Relaxed structures from a DFT study of one Al atom on free-standing monolayer 1H-MoS2 with two S vacancies, one in each face and as close as they can be, at 2% biaxial tension

They can include metastable forms and reference structures, such as a clean host or a free molecule. Learned potentials proposed many of the starting structures, and made any amorphous part.

A slab (AlMo27S52, net moment 1 μB), relaxed in r2SCAN+rVV10:
80
Lattice="14.5613 8.407 0 -14.5613 8.407 0 0 0 17" pbc="T T F"
S 1.538 2.682 6.395
S -1.606 2.753 6.361
S 4.81 2.79 6.395
S -6.503 5.611 6.386
S -3.258 5.596 6.381
S -0.021 5.582 6.386
S 3.203 5.567 6.392
S 6.456 5.602 6.396
S 9.717 5.623 6.4
S -11.484 8.419 6.396
S -8.151 8.417 6.393
S -4.884 8.415 6.39
S -1.643 8.404 6.386
S 1.597 8.397 6.386
S 4.835 8.397 6.39
S 8.096 8.412 6.392
S 11.407 8.422 6.4
S -6.494 11.217 6.396
S -3.24 11.23 6.392
S -0.025 11.215 6.382
S 3.205 11.214 6.381
S 6.446 11.209 6.386
S 9.689 11.204 6.383
S 4.812 14.025 6.386
S -1.578 14.091 6.399
S 1.569 14.065 6.361
Mo 1.405 0.831 7.935
Mo -1.488 0.938 7.889
Mo -3.25 3.719 7.912
Mo -0.029 3.695 7.919
Mo 3.187 3.689 7.93
Mo 6.441 3.732 7.93
Mo -8.13 6.545 7.922
Mo -4.878 6.538 7.92
Mo -1.641 6.526 7.917
Mo 1.592 6.521 7.922
Mo 4.826 6.524 7.926
Mo 8.087 6.544 7.929
Mo 11.355 6.568 7.931
Mo -9.786 9.342 7.93
Mo -6.511 9.344 7.926
Mo -3.257 9.35 7.923
Mo -0.021 9.339 7.92
Mo 3.213 9.341 7.919
Mo 6.459 9.339 7.923
Mo 9.721 9.354 7.923
Mo 4.82 12.15 7.917
Mo 8.066 12.146 7.92
Mo -4.862 12.157 7.928
Mo -1.613 12.167 7.922
Mo 1.584 12.159 7.911
Mo 3.172 14.961 7.919
Mo 0.05 15.071 7.888
S 1.552 14.068 9.45
S -1.612 2.738 9.451
S 1.53 2.693 9.458
S 4.81 2.79 9.464
S -6.501 5.61 9.454
S -3.256 5.589 9.451
S -0.024 5.582 9.452
S 3.2 5.573 9.458
S 6.453 5.605 9.461
S 9.717 5.623 9.461
S -11.479 8.408 9.456
S -8.148 8.411 9.458
S -4.882 8.41 9.455
S -1.641 8.401 9.453
S 1.596 8.399 9.454
S 4.832 8.401 9.455
S 8.094 8.416 9.457
S 11.438 8.442 9.45
S -6.492 11.213 9.461
S -3.237 11.227 9.457
S -0.014 11.213 9.451
S 3.2 11.219 9.451
S 6.444 11.213 9.454
S 9.693 11.215 9.451
S 4.809 14.023 9.452
S -1.544 14.107 9.451
Al 13.855 8.011 10.639

A slab (AlMo27S52, net moment 1 μB), relaxed in r2SCAN+rVV10:
80
Lattice="14.5613 8.407 0 -14.5613 8.407 0 0 0 17" pbc="T T F"
S -1.593 2.731 6.331
S 1.558 2.664 6.349
S -4.848 2.8 6.336
S -9.711 5.606 6.348
S -6.468 5.608 6.342
S -3.226 5.59 6.338
S 0.003 5.566 6.344
S 3.226 5.553 6.346
S 6.481 5.594 6.344
S -11.409 8.394 6.342
S -8.101 8.411 6.346
S -4.839 8.415 6.344
S -1.607 8.403 6.343
S 1.623 8.389 6.345
S 4.857 8.387 6.344
S 8.112 8.405 6.339
S 11.41 8.424 6.337
S -9.716 11.186 6.346
S -6.456 11.214 6.346
S -3.197 11.243 6.346
S 0.016 11.223 6.345
S 3.231 11.21 6.344
S 6.472 11.202 6.342
S -4.816 14.029 6.345
S 1.596 14.074 6.336
S -1.527 14.126 6.351
Mo -1.517 0.895 7.852
Mo -6.467 3.734 7.875
Mo -3.227 3.713 7.87
Mo -0.008 3.675 7.876
Mo 3.215 3.669 7.878
Mo -8.09 6.541 7.88
Mo -4.841 6.537 7.876
Mo -1.609 6.521 7.875
Mo 1.617 6.507 7.876
Mo 4.851 6.511 7.877
Mo 8.111 6.539 7.876
Mo 11.378 6.577 7.877
Mo -13.069 9.165 7.87
Mo -9.728 9.333 7.884
Mo -6.466 9.343 7.879
Mo 0.01 9.34 7.879
Mo 3.24 9.331 7.878
Mo 6.483 9.329 7.876
Mo 9.737 9.347 7.87
Mo -3.216 9.357 7.877
Mo -8.086 12.134 7.88
Mo 4.852 12.14 7.879
Mo -4.828 12.16 7.877
Mo -1.569 12.191 7.877
Mo 1.619 12.156 7.881
Mo 3.221 14.951 7.887
Mo 0.108 15.12 7.865
S -1.597 2.715 9.401
S 1.56 2.658 9.397
S -4.845 2.798 9.406
S -9.706 5.603 9.417
S -6.464 5.605 9.411
S -3.225 5.585 9.409
S 0.002 5.564 9.407
S 3.226 5.553 9.408
S 6.483 5.598 9.411
S -11.416 8.396 9.431
S -8.094 8.409 9.414
S -4.837 8.414 9.41
S -1.608 8.401 9.41
S 1.623 8.387 9.411
S 4.859 8.386 9.409
S 8.117 8.407 9.409
S 11.423 8.437 9.395
S -9.715 11.196 9.413
S -6.454 11.214 9.411
S -3.197 11.243 9.408
S 0.009 11.218 9.412
S 3.235 11.205 9.413
S 6.476 11.201 9.41
S -4.816 14.031 9.407
S -1.516 14.13 9.393
S 1.589 14.08 9.432
Al 0.788 16.334 10.669

A slab (AlMo27S52, net moment 1 μB), relaxed in r2SCAN+rVV10:
80
Lattice="14.5613 8.407 0 -14.5613 8.407 0 0 0 17" pbc="T T F"
S -4.867 2.808 6.933
S -1.61 2.82 6.946
S -6.475 5.613 6.931
S -3.239 5.625 6.931
S 3.226 5.584 6.945
S 6.476 5.601 6.941
S -11.339 8.381 6.943
S -8.081 8.409 6.935
S -4.847 8.422 6.935
S -1.614 8.406 6.941
S 1.613 8.39 6.942
S 4.846 8.392 6.935
S 8.073 8.398 6.933
S 11.318 8.393 6.949
S -9.711 11.205 6.948
S -6.46 11.222 6.943
S -3.224 11.227 6.946
S 0.001 11.213 6.949
S 3.24 11.198 6.935
S 6.463 11.205 6.932
S 1.635 14.032 6.946
S 1.583 2.74 6.968
S -9.716 5.608 6.952
S 0 5.569 6.966
S 9.741 5.623 6.968
S -1.581 14.072 6.973
Mo -1.749 1.015 8.494
Mo -6.483 3.742 8.465
Mo -0.016 3.696 8.512
Mo 3.228 3.722 8.486
Mo -3.253 3.765 8.468
Mo -8.084 6.543 8.474
Mo -1.622 6.538 8.479
Mo 1.618 6.525 8.484
Mo 4.85 6.526 8.477
Mo 8.089 6.542 8.481
Mo -4.856 6.551 8.47
Mo 11.356 6.572 8.516
Mo -12.871 9.304 8.509
Mo -9.694 9.332 8.478
Mo -6.466 9.349 8.474
Mo 0.002 9.335 8.478
Mo 3.233 9.33 8.473
Mo 6.461 9.335 8.47
Mo 9.677 9.341 8.47
Mo -3.229 9.351 8.477
Mo -8.085 12.144 8.478
Mo -4.842 12.15 8.486
Mo 1.634 12.131 8.478
Mo 4.853 12.135 8.474
Mo -1.61 12.156 8.487
Mo 0.071 14.892 8.517
Mo 3.229 14.947 8.502
S -4.874 2.814 9.998
S 1.622 2.751 10.046
S -9.695 5.596 10.014
S -6.47 5.608 10.006
S -3.248 5.622 10.012
S -0.005 5.594 10.019
S 3.235 5.591 10.019
S 6.472 5.602 10.015
S 9.715 5.614 10.021
S -11.301 8.407 10.05
S -8.074 8.408 10.013
S -4.85 8.416 10.009
S -1.616 8.407 10.014
S 1.617 8.399 10.015
S 4.848 8.396 10.009
S 8.07 8.408 10.014
S -9.702 11.205 10.009
S -6.466 11.213 10.016
S -3.226 11.215 10.021
S 0.007 11.203 10.01
S 3.244 11.192 10.013
S 6.47 11.205 10.006
S -1.676 2.825 10.056
S 11.282 8.447 10.058
Al 14.436 8.469 10.069
S -1.572 14.028 10.053
S 1.635 13.981 10.055

A slab (AlMo27S52, net moment 1 μB), relaxed in r2SCAN+rVV10:
80
Lattice="14.5613 8.407 0 -14.5613 8.407 0 0 0 17" pbc="T T F"
S -1.72 2.753 6.941
S 3.159 5.768 6.895
S -11.011 8.275 6.907
S -7.819 8.251 6.885
S 11.224 8.366 6.912
S -1.67 14.083 6.934
S 1.548 2.82 6.96
S -6.394 5.512 6.951
S -3.229 5.585 6.958
S -0.049 5.591 6.974
S 6.395 5.553 6.969
S 9.647 5.589 6.97
S -4.764 8.385 6.96
S -1.608 8.426 6.958
S 4.801 8.433 6.964
S 8.008 8.359 6.955
S 1.564 8.477 6.957
S -9.858 11.111 7.027
S 9.669 11.148 6.964
S -6.506 11.191 6.97
S -3.254 11.233 6.964
S 6.45 11.176 6.958
S -0.033 11.281 6.967
S 3.186 11.253 6.965
S 4.91 13.956 6.975
S 1.554 14.141 6.986
Al 0.586 0.763 8.5
Mo -3.288 3.712 8.5
Mo -0.147 3.694 8.5
Mo 3.095 4.051 8.499
Mo -7.956 6.447 8.5
Mo -4.812 6.502 8.5
Mo -1.634 6.549 8.5
Mo 8.009 6.505 8.5
Mo 1.564 6.615 8.5
Mo 4.787 6.563 8.5
Mo 11.268 6.552 8.5
Mo -9.305 9.055 8.5
Mo -6.368 9.296 8.5
Mo 6.425 9.324 8.5
Mo 9.619 9.277 8.5
Mo 12.689 9.312 8.5
Mo -3.2 9.356 8.5
Mo -0.029 9.402 8.5
Mo 3.184 9.384 8.5
Mo -11.608 9.952 8.499
Mo -8.15 12.095 8.5
Mo -4.892 12.132 8.5
Mo 4.848 12.114 8.5
Mo 8.086 12.08 8.5
Mo -1.658 12.198 8.5
Mo 1.571 12.217 8.5
Mo 3.296 14.905 8.5
Mo -0.175 15.008 8.5
S 1.549 2.82 10.039
S -6.394 5.512 10.049
S -3.228 5.585 10.042
S -0.049 5.591 10.025
S 6.395 5.553 10.03
S 9.646 5.589 10.03
S -4.764 8.385 10.041
S -1.608 8.426 10.042
S 4.801 8.432 10.035
S 8.008 8.359 10.045
S 1.564 8.477 10.042
S -9.858 11.111 9.972
S 9.669 11.148 10.036
S -6.506 11.192 10.03
S -3.254 11.233 10.036
S 6.45 11.176 10.043
S -0.033 11.281 10.033
S 3.186 11.253 10.035
S 4.91 13.956 10.025
S 1.554 14.141 10.014
S -1.72 2.753 10.058
S 3.159 5.768 10.104
S -11.011 8.275 10.093
S -7.82 8.251 10.116
S 11.224 8.366 10.088
S -1.67 14.084 10.066

A slab (AlMo27S52, net moment 1 μB), relaxed in r2SCAN+rVV10:
80
Lattice="14.5613 8.407 0 -14.5613 8.407 0 0 0 17" pbc="T T F"
S 1.555 2.691 6.41
S -4.85 2.802 6.405
S -1.593 2.753 6.387
S 4.83 2.789 6.416
S -6.481 5.612 6.41
S -3.239 5.599 6.405
S -0.003 5.585 6.41
S 3.224 5.567 6.415
S 6.476 5.601 6.416
S 9.737 5.623 6.415
S -11.453 8.409 6.41
S -8.128 8.417 6.415
S -4.862 8.418 6.413
S -1.621 8.407 6.409
S 1.619 8.396 6.41
S 4.858 8.395 6.413
S 8.119 8.412 6.412
S 11.429 8.423 6.408
S -6.473 11.217 6.416
S -3.217 11.235 6.411
S 0.001 11.215 6.405
S 3.229 11.211 6.405
S 6.469 11.207 6.409
S 4.835 14.02 6.41
S -1.553 14.097 6.409
S 1.588 14.06 6.387
Mo -1.473 0.935 7.907
Mo -6.473 3.739 7.943
Mo -3.231 3.723 7.936
Mo -0.012 3.695 7.941
Mo 3.206 3.688 7.95
Mo -8.109 6.545 7.945
Mo -4.857 6.541 7.944
Mo -1.621 6.529 7.942
Mo 1.612 6.52 7.945
Mo 4.848 6.522 7.948
Mo 8.109 6.543 7.947
Mo 11.379 6.571 7.943
Mo -13.134 9.229 7.937
Mo -9.764 9.341 7.95
Mo -6.489 9.346 7.947
Mo 0 9.34 7.943
Mo 3.235 9.338 7.944
Mo 6.483 9.337 7.945
Mo -3.234 9.355 7.945
Mo 9.749 9.352 7.94
Mo 4.843 12.146 7.942
Mo -4.841 12.16 7.947
Mo -1.587 12.177 7.94
Mo 1.608 12.156 7.936
Mo 3.194 14.957 7.941
Mo 0.075 15.075 7.908
Mo 6.462 3.732 7.951
S -1.592 2.735 9.474
S 1.546 2.685 9.475
S -4.846 2.803 9.473
S 4.831 2.79 9.483
S -6.48 5.61 9.478
S -3.237 5.593 9.476
S -0.006 5.581 9.475
S 3.221 5.57 9.48
S 6.477 5.604 9.482
S 9.743 5.626 9.476
S -11.462 8.403 9.476
S -8.126 8.413 9.479
S -4.859 8.416 9.478
S -1.62 8.405 9.477
S 1.617 8.398 9.478
S 4.857 8.399 9.479
S 8.123 8.414 9.477
S 11.457 8.441 9.456
S -6.469 11.216 9.481
S -3.213 11.237 9.476
S 0.003 11.217 9.473
S 3.224 11.216 9.476
S 6.468 11.21 9.477
S 4.831 14.02 9.475
S -1.523 14.112 9.455
S 1.573 14.07 9.475
Al 0.009 16.791 10.613

A slab (Mo27S52), relaxed in r2SCAN+rVV10:
79
Lattice="14.5613 8.407 0 -14.5613 8.407 0 0 0 17" pbc="T T F"
S -1.573 2.687 6.967
S 1.572 2.687 6.967
S -4.843 2.796 6.966
S 4.843 2.795 6.964
S -9.744 5.625 6.971
S -6.48 5.607 6.967
S -3.227 5.574 6.967
S 0 5.562 6.97
S 3.227 5.574 6.966
S 6.481 5.607 6.966
S 9.744 5.625 6.97
S -11.447 8.424 6.967
S -8.12 8.413 6.966
S -4.853 8.406 6.968
S -1.616 8.397 6.967
S 1.617 8.397 6.966
S 4.854 8.406 6.968
S 8.12 8.414 6.967
S 11.447 8.425 6.967
S -6.464 11.214 6.966
S -3.214 11.231 6.966
S 0.001 11.221 6.964
S 3.215 11.231 6.966
S 6.465 11.214 6.967
S -1.541 14.108 6.967
S 1.541 14.107 6.967
Mo -1.466 0.845 8.501
Mo 1.466 0.845 8.501
Mo -6.471 3.735 8.501
Mo -3.218 3.694 8.501
Mo 0 3.664 8.5
Mo 3.219 3.694 8.499
Mo 6.471 3.735 8.499
Mo -8.11 6.547 8.5
Mo -4.85 6.528 8.5
Mo -1.614 6.515 8.5
Mo 1.615 6.515 8.499
Mo 4.85 6.528 8.499
Mo 8.111 6.546 8.5
Mo -11.387 6.573 8.5
Mo 11.387 6.574 8.5
Mo -9.752 9.346 8.5
Mo -6.482 9.342 8.499
Mo -3.229 9.348 8.499
Mo 0.001 9.341 8.499
Mo 3.23 9.349 8.499
Mo 6.482 9.342 8.5
Mo 9.752 9.346 8.501
Mo -4.836 12.156 8.499
Mo -1.59 12.179 8.5
Mo 1.591 12.179 8.5
Mo 4.836 12.156 8.5
Mo 0.001 15.121 8.501
S -1.573 2.687 10.034
S 1.573 2.687 10.033
S -4.843 2.796 10.036
S 4.843 2.795 10.034
S -9.743 5.625 10.03
S -6.48 5.608 10.033
S -3.227 5.574 10.034
S 0 5.563 10.029
S 3.227 5.574 10.033
S 6.48 5.607 10.032
S 9.743 5.624 10.029
S -11.447 8.425 10.034
S -8.119 8.414 10.033
S -4.853 8.406 10.031
S -1.616 8.397 10.032
S 1.617 8.397 10.032
S 4.854 8.406 10.031
S 8.12 8.413 10.034
S 11.447 8.424 10.034
S -6.464 11.214 10.032
S -3.214 11.231 10.033
S 0 11.221 10.035
S 3.215 11.231 10.033
S 6.464 11.214 10.033
S -1.541 14.107 10.033
S 1.541 14.107 10.034
